Relaxed structures from a DFT study of the gas-phase oxygen transfer Pt(CH3)2(cod) + N2O → PtO(CH3)2(cod) + N2; cod: 1,5-cyclooctadiene

They can include metastable forms and fragments. Learned potentials proposed many of the starting structures.

A free molecule (10 C, 18 H, 1 O and 1 Pt atoms, singlet), relaxed in ωB97X-D3(BJ):
30
pbc="F F F"
Pt 0.102 1.184 -0.277
C 1.7 0.911 -1.571
H 1.597 1.71 -2.315
H 1.649 -0.07 -2.055
H 2.648 1.015 -1.031
C 1.269 2.634 0.538
H 0.69 3.105 1.347
H 2.2 2.21 0.944
H 1.483 3.382 -0.234
C -1.102 -0.648 -1.444
H -1.165 -0.158 -2.421
C -1.948 -0.217 -0.469
H -2.606 0.625 -0.709
C -2.125 -0.9 0.871
H -3.18 -0.811 1.171
H -1.931 -1.976 0.76
C -1.248 -0.306 1.99
H -1.215 -1.004 2.846
H -1.726 0.613 2.366
C 0.171 0.055 1.586
H 0.682 0.694 2.315
C 0.984 -0.634 0.678
H 2.059 -0.456 0.774
C 0.606 -1.951 0
H 1.533 -2.51 -0.2
H 0.048 -2.569 0.72
C -0.179 -1.842 -1.328
H 0.53 -1.803 -2.167
H -0.764 -2.766 -1.484
O -0.764 2.483 -1.202

A free molecule (10 C, 18 H, 1 O and 1 Pt atoms, triplet), relaxed in ωB97X-D3(BJ):
30
pbc="F F F"
Pt -0.414 0.813 -0.658
C -2.037 1.493 0.659
H -1.643 2.272 1.325
H -2.798 1.898 -0.02
H -2.441 0.653 1.24
C 0.157 2.786 -0.744
H 0.858 2.905 -1.584
H -0.722 3.421 -0.922
H 0.649 3.104 0.187
C -0.413 -1.354 -1.377
H -1.002 -1.29 -2.298
C -1.11 -1.346 -0.184
H -2.199 -1.265 -0.249
C -0.526 -1.785 1.149
H -1.33 -2.242 1.747
H 0.202 -2.59 0.968
C 0.117 -0.645 1.963
H 0.877 -1.054 2.654
H -0.651 -0.177 2.596
C 0.726 0.456 1.114
H 0.846 1.407 1.643
C 1.564 0.243 -0.008
H 2.24 1.06 -0.278
C 1.982 -1.145 -0.488
H 3 -1.085 -0.902
H 2.053 -1.821 0.379
C 1.046 -1.723 -1.561
H 1.142 -2.823 -1.614
H 1.353 -1.338 -2.545
O -1.526 1.172 -2.192
